Relaxed structures from a DFT study of Au on Ga's site in GaN (P63mc)

They can include metastable forms and reference structures, such as a clean host or a free molecule. Learned potentials proposed many of the starting structures, and made any amorphous part.

A periodic cell (AuGa149N150, net moment 2 μB), relaxed in DD-r2SCAN (18.4% exact exchange):
300
Lattice="15.8551 0 0 -7.9275 13.7309 0 0 0 15.4707" pbc="T T T"
Ga 3.206 1.813 0.002
Ga 6.357 1.83 0.001
Ga 9.511 1.834 0
Ga 12.665 1.857 0.009
Ga -1.64 4.645 0.012
Ga 1.587 4.617 0.002
Ga 7.919 4.576 -0.001
Ga 11.082 4.584 0
Ga -3.189 7.343 0.003
Ga 3.177 7.337 0.001
Ga 6.337 7.317 -0.001
Ga 9.503 7.318 0
Ga -4.749 10.044 0.003
Ga 4.758 10.067 0
Ga 7.925 10.052 -0.001
Ga -6.31 12.735 0.012
Ga 6.355 12.787 0.009
N 3.177 1.826 1.946
N 6.346 1.83 1.946
N 9.513 1.833 1.945
N 12.681 1.837 1.947
N 1.584 4.586 1.946
N 4.75 4.574 1.943
N 7.923 4.576 1.944
N 11.093 4.578 1.946
N -3.18 7.328 1.949
N -0.003 7.327 1.944
N 3.172 7.328 1.946
N 6.338 7.32 1.944
N 9.507 7.32 1.945
N -4.757 10.06 1.949
N -1.586 10.069 1.944
N 1.587 10.072 1.944
N 4.758 10.069 1.945
N 7.926 10.065 1.945
N -3.169 12.812 1.944
N 0.003 12.817 1.944
N 3.175 12.818 1.944
N 6.345 12.811 1.947
N -1.599 4.593 1.953
N -6.336 12.797 1.953
N 0.005 1.835 2.103
Ga 1.613 0.89 2.591
Ga 4.764 0.911 2.579
Ga 7.929 0.915 2.58
Ga 11.095 0.917 2.579
Ga 14.248 0.904 2.587
Ga -0.009 3.699 2.591
Ga 3.165 3.658 2.577
Ga 6.338 3.661 2.578
Ga 9.508 3.663 2.579
Ga 12.679 3.667 2.586
Ga -1.592 6.422 2.584
Ga 1.585 6.417 2.579
Ga 4.753 6.405 2.578
Ga 7.923 6.406 2.579
Ga 11.093 6.409 2.58
Ga 9.511 9.15 2.58
Ga -3.17 9.155 2.583
Ga 0.001 9.158 2.577
Ga 3.171 9.157 2.58
Ga 6.34 9.15 2.579
Ga -4.748 11.889 2.584
Ga -1.582 11.9 2.577
Ga 1.588 11.902 2.577
Ga 4.756 11.897 2.579
Ga 7.93 11.894 2.586
N 1.593 0.908 4.536
N 4.759 0.914 4.524
N 7.928 0.915 4.524
N 11.098 0.917 4.524
N 14.263 0.912 4.532
N -0.003 3.673 4.536
N 3.168 3.66 4.523
N 6.339 3.661 4.522
N 9.51 3.662 4.523
N 12.681 3.663 4.529
N -1.588 6.413 4.528
N 1.585 6.411 4.524
N 4.754 6.407 4.522
N 7.925 6.407 4.523
N 11.096 6.408 4.524
N -3.17 9.155 4.526
N 0.001 9.156 4.522
N 3.171 9.155 4.524
N 6.34 9.152 4.523
N 9.512 9.152 4.524
N -4.753 11.896 4.527
N -1.583 11.9 4.522
N 1.587 11.901 4.522
N 4.757 11.9 4.523
N 7.927 11.898 4.528
Ga 0.001 1.832 5.15
Ga 3.175 1.83 5.161
Ga 6.343 1.831 5.157
Ga 9.512 1.832 5.157
Ga 12.681 1.832 5.162
Ga -1.59 4.583 5.163
Ga 1.587 4.582 5.161
Ga 4.754 4.576 5.155
Ga 7.924 4.576 5.157
Ga 11.094 4.578 5.157
Ga -3.175 7.325 5.159
Ga 0 7.327 5.157
Ga 3.171 7.325 5.157
Ga 6.339 7.321 5.157
Ga 9.51 7.322 5.158
Ga -4.757 10.066 5.159
Ga -1.584 10.071 5.157
Ga 1.586 10.071 5.156
Ga 4.756 10.069 5.157
Ga 7.926 10.065 5.157
Ga -6.34 12.809 5.163
Ga -3.168 12.814 5.157
Ga 0.001 12.815 5.156
Ga 3.171 12.816 5.156
Ga 6.341 12.813 5.162
N 0.001 1.832 7.099
N 3.172 1.831 7.104
N 6.343 1.831 7.101
N 9.513 1.831 7.101
N 12.683 1.831 7.105
N -1.588 4.58 7.105
N 1.586 4.579 7.104
N 4.756 4.577 7.099
N 7.925 4.576 7.101
N 11.094 4.578 7.1
N -3.174 7.324 7.101
N 0 7.326 7.1
N 3.171 7.324 7.101
N 6.34 7.322 7.101
N 9.51 7.322 7.101
N -4.758 10.067 7.101
N -1.585 10.07 7.101
N 1.586 10.071 7.101
N 4.756 10.069 7.101
N 7.926 10.066 7.1
N -6.341 12.813 7.105
N -3.169 12.815 7.1
N 0.001 12.816 7.101
N 3.171 12.816 7.1
N 6.342 12.815 7.105
Ga 1.585 0.915 7.733
Ga 4.758 0.914 7.734
Ga 7.928 0.915 7.735
Ga 11.097 0.915 7.734
Ga 14.271 0.917 7.735
Ga -0.001 3.662 7.734
Ga 3.171 3.662 7.734
Ga 6.34 3.661 7.735
Ga 9.51 3.662 7.735
Ga 12.68 3.664 7.732
Ga -1.587 6.412 7.733
Ga 1.585 6.411 7.734
Ga 4.755 6.407 7.735
Ga 7.925 6.407 7.735
Ga 11.096 6.408 7.735
Ga -3.171 9.154 7.734
Ga 0 9.156 7.736
Ga 3.171 9.155 7.735
Ga 6.34 9.152 7.735
Ga 9.512 9.152 7.735
Ga -4.753 11.897 7.733
Ga -1.584 11.9 7.736
Ga 1.586 11.901 7.735
Ga 4.755 11.9 7.734
Ga 7.927 11.896 7.732
N 1.586 0.913 9.68
N 4.759 0.913 9.677
N 7.928 0.915 9.678
N 11.097 0.915 9.678
N 14.272 0.917 9.683
N -0.002 3.664 9.68
N 3.17 3.662 9.676
N 6.339 3.661 9.679
N 9.51 3.662 9.679
N 12.678 3.664 9.673
N -1.587 6.414 9.674
N 1.584 6.412 9.677
N 4.754 6.406 9.679
N 7.925 6.407 9.679
N 11.096 6.408 9.678
N -3.17 9.155 9.677
N 0 9.156 9.68
N 3.171 9.155 9.679
N 6.34 9.152 9.679
N 9.512 9.152 9.678
N -4.752 11.896 9.674
N -1.584 11.9 9.68
N 1.587 11.901 9.68
N 4.755 11.9 9.678
N 7.926 11.894 9.673
Ga 0.005 1.834 10.315
Ga 3.175 1.831 10.306
Ga 6.343 1.83 10.312
Ga 9.512 1.831 10.312
Ga 12.681 1.835 10.304
Ga -1.594 4.584 10.3
Ga 1.587 4.581 10.306
Ga 4.754 4.576 10.314
Ga 7.924 4.576 10.313
Ga 11.094 4.579 10.312
Ga -3.174 7.325 10.311
Ga -0.002 7.325 10.314
Ga 3.17 7.325 10.312
Ga 6.339 7.321 10.313
Ga 9.51 7.322 10.313
Ga -4.757 10.066 10.311
Ga -1.586 10.07 10.313
Ga 1.586 10.071 10.313
Ga 4.756 10.069 10.312
Ga 7.926 10.065 10.312
Ga -6.341 12.805 10.3
Ga -3.171 12.814 10.314
Ga 0.001 12.816 10.313
Ga 3.172 12.816 10.314
Ga 6.344 12.811 10.304
N 3.181 1.831 12.247
N 12.68 1.839 12.247
N -1.606 4.592 12.236
N 1.59 4.586 12.247
N -6.34 12.79 12.236
N 6.347 12.809 12.247
N 0.012 1.838 12.275
N 6.346 1.83 12.255
N 9.514 1.832 12.256
N 4.752 4.575 12.259
N 7.922 4.576 12.257
N 11.091 4.579 12.257
N -3.179 7.327 12.252
N -0.003 7.326 12.258
N 3.172 7.327 12.255
N 6.338 7.32 12.257
N 9.507 7.32 12.256
N -4.758 10.061 12.252
N -1.586 10.07 12.257
N 1.587 10.072 12.257
N 4.758 10.07 12.256
N 7.925 10.062 12.256
N -3.171 12.813 12.258
N 0.002 12.816 12.257
N 3.175 12.818 12.259
Ga 1.612 0.884 12.869
Ga 4.763 0.913 12.892
Ga 7.93 0.915 12.89
Ga 11.1 0.919 12.891
Ga 14.266 0.914 12.854
Ga -0.014 3.701 12.869
Ga 3.164 3.658 12.89
Ga 6.338 3.659 12.891
Ga 9.508 3.662 12.89
Ga 12.679 3.669 12.887
Ga -1.594 6.418 12.893
Ga 1.586 6.415 12.892
Ga 4.752 6.406 12.891
Ga 7.923 6.406 12.89
Ga 11.094 6.41 12.89
Ga 9.512 9.15 12.89
Ga -3.172 9.154 12.89
Ga 0 9.157 12.892
Ga 3.172 9.157 12.89
Ga 6.34 9.15 12.89
Ga -4.753 11.888 12.893
Ga -1.583 11.9 12.892
Ga 1.589 11.902 12.892
Ga 4.76 11.9 12.891
Ga 7.931 11.893 12.887
N 1.781 0.737 14.78
N 14.141 0.842 14.785
N 4.793 0.908 14.835
N 7.936 0.915 14.835
N 11.092 0.921 14.836
N 3.154 3.652 14.838
N 6.336 3.66 14.837
N 9.504 3.663 14.836
N 12.669 3.677 14.835
N -0.058 3.918 14.781
N 1.596 6.443 14.835
N 4.752 6.404 14.837
N 7.921 6.404 14.835
N 11.089 6.412 14.836
N -1.615 6.463 14.834
N 6.338 9.146 14.836
N 9.512 9.145 14.836
N -3.167 9.156 14.833
N 0.004 9.164 14.836
N 3.174 9.162 14.835
N -4.723 11.847 14.834
N -1.575 11.899 14.836
N 1.593 11.905 14.836
N 4.758 11.893 14.836
N 7.933 11.88 14.835
Au 0.129 1.904 15.391
Ga 4.747 4.572 15.468
Ga -0.006 7.334 15.466
Ga -1.584 10.071 15.468
Ga 1.588 10.075 15.469
Ga -3.165 12.806 15.466
Ga 0.006 12.816 15.469
Ga 3.177 12.82 15.469

A periodic cell (AuGa149N150, charge -1, net moment 1 μB), relaxed in DD-r2SCAN (18.4% exact exchange):
300
Lattice="15.8551 0 0 -7.9275 13.7309 0 0 0 15.4707" pbc="T T T"
Ga 6.356 1.833 0.002
Ga 9.497 1.833 0.002
Ga 7.927 4.58 0
Ga -3.181 7.335 0.002
Ga 3.18 7.335 0.002
Ga 6.344 7.322 0
Ga 9.51 7.322 0
Ga -4.752 10.055 0.002
Ga 4.751 10.055 0.002
N 3.182 1.832 1.948
N 6.347 1.834 1.949
N 9.506 1.834 1.949
N 12.672 1.832 1.948
N -1.593 4.587 1.948
N 1.591 4.587 1.948
N 4.757 4.578 1.945
N 7.927 4.579 1.946
N 11.096 4.578 1.945
N -3.177 7.327 1.949
N -0.001 7.325 1.944
N 3.176 7.327 1.949
N 6.343 7.322 1.946
N 9.511 7.322 1.946
N -4.757 10.063 1.949
N -1.587 10.069 1.945
N 1.586 10.069 1.945
N 4.755 10.063 1.949
N 7.927 10.068 1.945
N -6.338 12.805 1.948
N -3.17 12.815 1.943
N -0.001 12.816 1.945
N 3.169 12.815 1.944
N 6.336 12.805 1.948
N -0.001 1.831 2.131
Ga 1.606 0.903 2.582
Ga 4.761 0.915 2.576
Ga 7.927 0.915 2.581
Ga 11.093 0.915 2.576
Ga 14.247 0.903 2.583
Ga -0.001 3.687 2.583
Ga 3.168 3.66 2.575
Ga 6.341 3.663 2.578
Ga 9.512 3.663 2.578
Ga 12.686 3.66 2.575
Ga -1.588 6.412 2.576
Ga 1.587 6.412 2.576
Ga 4.757 6.407 2.578
Ga 7.927 6.408 2.579
Ga 11.097 6.407 2.578
Ga -3.171 9.154 2.581
Ga -0.001 9.154 2.574
Ga 3.17 9.154 2.581
Ga 6.342 9.154 2.578
Ga 9.511 9.154 2.578
Ga -4.755 11.896 2.576
Ga -1.587 11.9 2.574
Ga 1.585 11.9 2.574
Ga 4.753 11.896 2.576
Ga 7.927 11.903 2.575
N 1.597 0.909 4.537
N 4.76 0.915 4.524
N 7.927 0.914 4.526
N 11.093 0.915 4.524
N 14.257 0.909 4.538
N -0.001 3.676 4.538
N 3.171 3.662 4.525
N 6.342 3.662 4.524
N 9.511 3.662 4.524
N 12.682 3.662 4.525
N -1.588 6.412 4.524
N 1.586 6.412 4.524
N 4.757 6.408 4.524
N 7.927 6.408 4.524
N 11.097 6.408 4.524
N -3.171 9.155 4.526
N -0.001 9.155 4.522
N 3.169 9.155 4.526
N 6.341 9.153 4.524
N 9.512 9.153 4.524
N -4.754 11.897 4.524
N -1.585 11.9 4.522
N 1.584 11.9 4.522
N 4.753 11.897 4.524
N 7.927 11.899 4.525
Ga -0.001 1.831 5.14
Ga 3.174 1.831 5.158
Ga 6.342 1.831 5.156
Ga 9.511 1.831 5.156
Ga 12.679 1.831 5.159
Ga -1.588 4.581 5.159
Ga 1.587 4.581 5.159
Ga 4.756 4.577 5.154
Ga 7.927 4.577 5.157
Ga 11.098 4.577 5.155
Ga -3.172 7.324 5.156
Ga -0.001 7.325 5.154
Ga 3.171 7.324 5.156
Ga 6.341 7.323 5.157
Ga 9.512 7.323 5.157
Ga -4.757 10.069 5.156
Ga -1.585 10.07 5.156
Ga 1.584 10.07 5.156
Ga 4.755 10.069 5.156
Ga 7.927 10.069 5.154
Ga -6.341 12.812 5.158
Ga -3.171 12.815 5.154
Ga -0.001 12.814 5.156
Ga 3.169 12.815 5.154
Ga 6.339 12.812 5.159
N -0.001 1.831 7.093
N 3.173 1.831 7.103
N 6.343 1.832 7.1
N 9.511 1.832 7.1
N 12.681 1.831 7.103
N -1.588 4.579 7.103
N 1.587 4.579 7.103
N 4.758 4.579 7.099
N 7.927 4.578 7.101
N 11.095 4.579 7.099
N -3.173 7.324 7.1
N -0.001 7.325 7.099
N 3.172 7.324 7.1
N 6.342 7.323 7.101
N 9.512 7.323 7.101
N -4.757 10.068 7.1
N -1.586 10.07 7.101
N 1.584 10.07 7.101
N 4.756 10.068 7.1
N 7.927 10.066 7.099
N -6.342 12.813 7.103
N -3.17 12.815 7.099
N -0.001 12.815 7.101
N 3.169 12.815 7.099
N 6.34 12.813 7.103
Ga 1.583 0.917 7.732
Ga 4.757 0.914 7.734
Ga 7.927 0.915 7.735
Ga 11.096 0.914 7.734
Ga 14.271 0.917 7.732
Ga -0.001 3.659 7.732
Ga 3.172 3.663 7.731
Ga 6.341 3.662 7.735
Ga 9.512 3.662 7.735
Ga 12.681 3.663 7.731
Ga -1.586 6.41 7.734
Ga 1.585 6.41 7.734
Ga 4.756 6.408 7.735
Ga 7.927 6.408 7.736
Ga 11.098 6.408 7.735
Ga -3.172 9.154 7.735
Ga -0.001 9.154 7.737
Ga 3.17 9.154 7.735
Ga 6.342 9.154 7.735
Ga 9.512 9.154 7.735
Ga -4.755 11.9 7.734
Ga -1.586 11.9 7.737
Ga 1.585 11.9 7.737
Ga 4.754 11.9 7.734
Ga 7.927 11.898 7.731
N 1.584 0.916 9.676
N 4.76 0.913 9.674
N 7.927 0.915 9.678
N 11.094 0.913 9.674
N 14.27 0.916 9.676
N -0.001 3.661 9.676
N 3.175 3.664 9.67
N 6.342 3.662 9.678
N 9.512 3.662 9.678
N 12.679 3.664 9.67
N -1.586 6.412 9.674
N 1.585 6.412 9.674
N 4.756 6.408 9.678
N 7.927 6.408 9.679
N 11.097 6.408 9.678
N -3.171 9.154 9.678
N -0.001 9.154 9.68
N 3.17 9.154 9.678
N 6.341 9.153 9.678
N 9.513 9.153 9.678
N -4.753 11.898 9.674
N -1.586 11.9 9.68
N 1.585 11.9 9.68
N 4.752 11.898 9.674
N 7.927 11.895 9.67
Ga -0.001 1.831 10.326
Ga 3.174 1.833 10.305
Ga 6.341 1.83 10.314
Ga 9.513 1.83 10.314
Ga 12.68 1.833 10.306
Ga -1.59 4.579 10.306
Ga 1.588 4.579 10.305
Ga 4.756 4.577 10.315
Ga 7.927 4.576 10.314
Ga 11.098 4.577 10.315
Ga -3.171 7.323 10.314
Ga -0.001 7.322 10.317
Ga 3.17 7.323 10.314
Ga 6.341 7.323 10.314
Ga 9.513 7.323 10.314
Ga -4.757 10.07 10.314
Ga -1.586 10.069 10.316
Ga 1.585 10.069 10.316
Ga 4.756 10.07 10.314
Ga 7.927 10.07 10.315
Ga -6.343 12.812 10.305
Ga -3.173 12.816 10.317
Ga -0.001 12.816 10.316
Ga 3.172 12.816 10.317
Ga 6.342 12.812 10.306
N 3.185 1.839 12.236
N 12.669 1.839 12.237
N -1.6 4.585 12.237
N 1.599 4.585 12.237
N -6.343 12.799 12.236
N 6.341 12.799 12.237
N -0.001 1.831 12.273
N 6.345 1.832 12.255
N 9.509 1.832 12.255
N 4.76 4.58 12.257
N 7.927 4.578 12.257
N 11.094 4.579 12.257
N -3.175 7.325 12.255
N -0.001 7.322 12.26
N 3.173 7.325 12.255
N 6.342 7.323 12.257
N 9.512 7.323 12.257
N -4.757 10.066 12.255
N -1.586 10.069 12.259
N 1.585 10.069 12.259
N 4.756 10.066 12.255
N 7.927 10.064 12.257
N -3.173 12.816 12.259
N -0.001 12.816 12.259
N 3.172 12.816 12.26
Ga 1.608 0.902 12.888
Ga 4.756 0.919 12.899
Ga 7.927 0.917 12.893
Ga 11.098 0.919 12.899
Ga 14.247 0.902 12.888
Ga 0 3.688 12.888
Ga 3.169 3.661 12.889
Ga 6.342 3.661 12.892
Ga 9.512 3.661 12.893
Ga 12.685 3.661 12.889
Ga -1.589 6.406 12.899
Ga 1.588 6.406 12.899
Ga 4.756 6.408 12.892
Ga 7.927 6.408 12.891
Ga 11.098 6.408 12.893
Ga -3.173 9.153 12.893
Ga -0.001 9.152 12.895
Ga 3.171 9.153 12.893
Ga 6.341 9.154 12.892
Ga 9.513 9.154 12.892
Ga -4.76 11.898 12.899
Ga -1.588 11.901 12.895
Ga 1.586 11.901 12.895
Ga 4.759 11.898 12.899
Ga 7.927 11.902 12.889
N 1.821 0.779 14.764
N 14.033 0.779 14.765
N 4.805 0.917 14.838
N 7.927 0.914 14.836
N 11.049 0.917 14.838
N 3.18 3.667 14.833
N 6.347 3.666 14.838
N 9.507 3.666 14.838
N 12.674 3.667 14.833
N 0 3.935 14.765
N -1.612 6.45 14.838
N 4.762 6.411 14.838
N 7.927 6.408 14.836
N 11.092 6.411 14.838
N 1.611 6.45 14.838
N 6.342 9.147 14.838
N 9.512 9.147 14.838
N -3.171 9.154 14.836
N -0.001 9.158 14.838
N 3.17 9.155 14.836
N -4.734 11.857 14.838
N -1.582 11.898 14.838
N 1.581 11.898 14.838
N 4.732 11.857 14.838
N 7.927 11.889 14.833
Au -0.002 1.831 15.455
Ga 3.199 1.828 15.467
Ga 12.655 1.828 15.467
Ga -1.598 4.603 15.467
Ga 1.597 4.603 15.467
Ga 4.758 4.578 15.468
Ga 11.096 4.578 15.468
Ga -0.001 7.32 15.462
Ga -1.587 10.069 15.468
Ga 1.585 10.069 15.468
Ga 7.927 10.067 15.468
Ga -6.326 12.792 15.467
Ga -3.174 12.817 15.462
Ga -0.001 12.816 15.468
Ga 3.173 12.817 15.462
Ga 6.325 12.792 15.467

A periodic cell (AuGa149N150, charge +1, net moment 3 μB), relaxed in r2SCAN:
300
Lattice="15.919 0 0 -7.9595 13.7863 0 0 0 15.5531" pbc="T T T"
Au -0.001 1.838 0.006
Ga 6.38 1.843 0.002
Ga 9.537 1.843 0.003
Ga 3.234 1.854 0.015
Ga 12.682 1.854 0.015
Ga -1.633 4.632 0.015
Ga 1.63 4.632 0.015
Ga 4.785 4.602 0.001
Ga 7.958 4.599 0
Ga 11.131 4.602 0.001
Ga -3.196 7.362 0.002
Ga -0.001 7.362 0.001
Ga 3.193 7.362 0.002
Ga 6.369 7.351 0
Ga 9.547 7.351 0
Ga -4.774 10.096 0.003
Ga -1.592 10.111 0
Ga 1.589 10.111 0
Ga 4.771 10.096 0.003
Ga 7.958 10.097 0.001
Ga -6.357 12.815 0.015
Ga 6.354 12.815 0.015
Ga -3.177 12.863 0.001
Ga -0.001 12.866 0
Ga 3.175 12.863 0.001
N 3.188 1.839 1.958
N 6.369 1.84 1.953
N 9.547 1.84 1.953
N 12.729 1.839 1.958
N -1.596 4.6 1.958
N 1.593 4.6 1.958
N 4.774 4.595 1.953
N 7.958 4.596 1.952
N 11.143 4.595 1.953
N -3.188 7.354 1.953
N -0.001 7.353 1.953
N 3.185 7.354 1.953
N 6.367 7.352 1.953
N 9.549 7.352 1.953
N -4.777 10.107 1.953
N -1.594 10.11 1.952
N 1.591 10.11 1.952
N 4.775 10.107 1.953
N 7.958 10.111 1.953
N -6.367 12.863 1.958
N -3.185 12.867 1.953
N -0.001 12.868 1.952
N 3.182 12.867 1.953
N 6.364 12.863 1.958
N -0.001 1.838 2.137
Ga 1.633 0.895 2.629
Ga 4.787 0.916 2.599
Ga 7.958 0.918 2.596
Ga 11.13 0.916 2.599
Ga 14.284 0.895 2.628
Ga -0.001 3.725 2.628
Ga 3.187 3.679 2.604
Ga 6.368 3.678 2.595
Ga 9.548 3.678 2.595
Ga 12.729 3.679 2.604
Ga -1.597 6.446 2.599
Ga 1.594 6.446 2.599
Ga 4.777 6.435 2.595
Ga 7.958 6.434 2.594
Ga 11.14 6.435 2.595
Ga -3.184 9.192 2.596
Ga -0.001 9.194 2.594
Ga 3.181 9.192 2.596
Ga 6.366 9.188 2.595
Ga 9.55 9.188 2.595
Ga -4.768 11.939 2.599
Ga -1.591 11.947 2.594
Ga 1.588 11.947 2.594
Ga 4.765 11.939 2.599
Ga 7.958 11.943 2.604
N 4.776 0.919 4.548
N 7.958 0.919 4.546
N 11.14 0.919 4.548
N 6.367 3.677 4.546
N 9.55 3.677 4.546
N -1.594 6.436 4.548
N 1.591 6.436 4.548
N 4.775 6.434 4.546
N 7.958 6.434 4.545
N 11.142 6.434 4.546
N -3.185 9.191 4.546
N -0.001 9.192 4.545
N 3.182 9.191 4.546
N 6.366 9.191 4.546
N 9.55 9.191 4.546
N -4.776 11.947 4.548
N -1.593 11.948 4.545
N 1.59 11.948 4.545
N 4.773 11.947 4.548
N 1.599 0.915 4.569
N 14.318 0.915 4.569
N -0.001 3.686 4.569
N 3.182 3.677 4.552
N 12.734 3.677 4.552
N 7.958 11.948 4.552
Ga -0.001 1.838 5.192
Ga 3.192 1.841 5.198
Ga 6.369 1.839 5.187
Ga 9.547 1.839 5.187
Ga 12.724 1.841 5.198
Ga -1.601 4.603 5.198
Ga 1.598 4.603 5.198
Ga 4.779 4.598 5.187
Ga 7.958 4.597 5.186
Ga 11.138 4.598 5.187
Ga -3.188 7.355 5.187
Ga -0.001 7.356 5.187
Ga 3.185 7.355 5.187
Ga 6.367 7.352 5.186
Ga 9.549 7.352 5.186
Ga -4.776 10.107 5.187
Ga -1.593 10.11 5.186
Ga 1.59 10.11 5.186
Ga 4.774 10.107 5.187
Ga 7.958 10.105 5.187
Ga -6.366 12.857 5.198
Ga -3.182 12.866 5.187
Ga -0.001 12.867 5.186
Ga 3.18 12.866 5.187
Ga 6.364 12.857 5.197
N -0.001 1.838 7.143
N 3.185 1.839 7.145
N 6.367 1.839 7.138
N 9.549 1.839 7.138
N 12.731 1.839 7.145
N -1.595 4.597 7.145
N 1.592 4.597 7.145
N 4.776 4.597 7.138
N 7.958 4.596 7.137
N 11.14 4.597 7.138
N -3.186 7.353 7.138
N -0.001 7.354 7.138
N 3.183 7.353 7.138
N 6.367 7.353 7.137
N 9.55 7.353 7.137
N -4.777 10.109 7.138
N -1.593 10.11 7.138
N 1.59 10.11 7.138
N 4.774 10.109 7.138
N 7.958 10.108 7.138
N -6.368 12.865 7.145
N -3.184 12.867 7.138
N -0.001 12.867 7.138
N 3.181 12.867 7.138
N 6.366 12.865 7.145
Ga 1.592 0.918 7.778
Ga 4.779 0.917 7.777
Ga 7.958 0.918 7.776
Ga 11.137 0.917 7.777
Ga 14.324 0.918 7.778
Ga -0.001 3.678 7.778
Ga 3.187 3.679 7.776
Ga 6.368 3.677 7.776
Ga 9.548 3.677 7.777
Ga 12.729 3.679 7.776
Ga -1.594 6.439 7.777
Ga 1.591 6.439 7.777
Ga 4.776 6.435 7.777
Ga 7.958 6.434 7.776
Ga 11.141 6.435 7.777
Ga -3.185 9.191 7.776
Ga -0.001 9.193 7.777
Ga 3.182 9.191 7.776
Ga 6.366 9.189 7.777
Ga 9.55 9.189 7.777
Ga -4.773 11.945 7.777
Ga -1.592 11.947 7.777
Ga 1.589 11.947 7.777
Ga 4.77 11.945 7.777
Ga 7.958 11.943 7.776
N 1.592 0.918 9.734
N 4.778 0.917 9.729
N 7.958 0.919 9.729
N 11.138 0.917 9.728
N 14.324 0.918 9.734
N -0.001 3.678 9.734
N 3.186 3.679 9.727
N 6.367 3.677 9.729
N 9.549 3.677 9.729
N 12.73 3.679 9.727
N -1.594 6.438 9.729
N 1.591 6.438 9.729
N 4.775 6.434 9.729
N 7.958 6.434 9.729
N 11.141 6.434 9.729
N -3.185 9.191 9.729
N -0.001 9.192 9.73
N 3.182 9.191 9.729
N 6.366 9.19 9.729
N 9.55 9.19 9.729
N -4.774 11.946 9.729
N -1.593 11.948 9.73
N 1.59 11.948 9.73
N 4.771 11.946 9.728
N 7.958 11.944 9.727
Ga -0.001 1.838 10.356
Ga 3.191 1.841 10.355
Ga 6.369 1.839 10.366
Ga 9.547 1.839 10.366
Ga 12.725 1.841 10.355
Ga -1.6 4.602 10.355
Ga 1.597 4.602 10.355
Ga 4.779 4.598 10.367
Ga 7.958 4.597 10.367
Ga 11.138 4.598 10.367
Ga -3.187 7.355 10.366
Ga -0.001 7.356 10.367
Ga 3.185 7.355 10.366
Ga 6.367 7.352 10.367
Ga 9.549 7.352 10.367
Ga -4.777 10.107 10.366
Ga -1.593 10.11 10.367
Ga 1.59 10.11 10.367
Ga 4.774 10.107 10.366
Ga 7.958 10.105 10.367
Ga -6.367 12.858 10.355
Ga -3.183 12.866 10.367
Ga -0.001 12.867 10.367
Ga 3.18 12.866 10.367
Ga 6.365 12.858 10.355
N -0.001 1.838 12.332
N 3.193 1.844 12.31
N 6.369 1.84 12.32
N 9.548 1.84 12.32
N 12.723 1.844 12.31
N -1.604 4.602 12.31
N 1.601 4.602 12.31
N 4.776 4.597 12.322
N 7.958 4.596 12.321
N 11.14 4.597 12.322
N -3.188 7.354 12.32
N -0.001 7.353 12.322
N 3.185 7.354 12.32
N 6.367 7.352 12.321
N 9.549 7.352 12.321
N -4.777 10.107 12.32
N -1.593 10.11 12.321
N 1.59 10.11 12.321
N 4.774 10.107 12.32
N 7.958 10.108 12.322
N -6.369 12.855 12.31
N -3.185 12.867 12.322
N -0.001 12.867 12.321
N 3.182 12.867 12.322
N 6.366 12.855 12.31
Ga 1.61 0.908 12.905
Ga 14.306 0.908 12.905
Ga -0.001 3.699 12.905
Ga 4.782 0.918 12.954
Ga 7.958 0.918 12.956
Ga 11.134 0.918 12.954
Ga 3.188 3.68 12.954
Ga 6.369 3.677 12.958
Ga 9.547 3.677 12.958
Ga 12.729 3.68 12.954
Ga -1.596 6.441 12.954
Ga 1.594 6.441 12.954
Ga 4.776 6.436 12.958
Ga 7.958 6.434 12.959
Ga 11.14 6.436 12.958
Ga -3.184 9.192 12.956
Ga -0.001 9.193 12.958
Ga 3.182 9.192 12.956
Ga 6.366 9.188 12.958
Ga 9.551 9.188 12.958
Ga -4.772 11.942 12.954
Ga -1.591 11.947 12.958
Ga 1.589 11.947 12.958
Ga 4.769 11.942 12.954
Ga 7.958 11.942 12.954
N 1.744 0.831 14.854
N 14.172 0.831 14.854
N 4.795 0.916 14.911
N 7.958 0.916 14.911
N 11.121 0.916 14.911
N 3.186 3.678 14.914
N 6.368 3.677 14.913
N 9.548 3.677 14.913
N 12.731 3.678 14.914
N -0.001 3.854 14.854
N 4.776 6.435 14.913
N 7.958 6.434 14.912
N 11.141 6.435 14.913
N -1.601 6.454 14.911
N 1.598 6.454 14.911
N -3.183 9.193 14.911
N -0.001 9.194 14.913
N 3.18 9.193 14.911
N 6.365 9.189 14.913
N 9.551 9.189 14.913
N -4.764 11.932 14.911
N -1.591 11.947 14.913
N 1.588 11.947 14.913
N 4.761 11.932 14.911
N 7.958 11.945 14.914
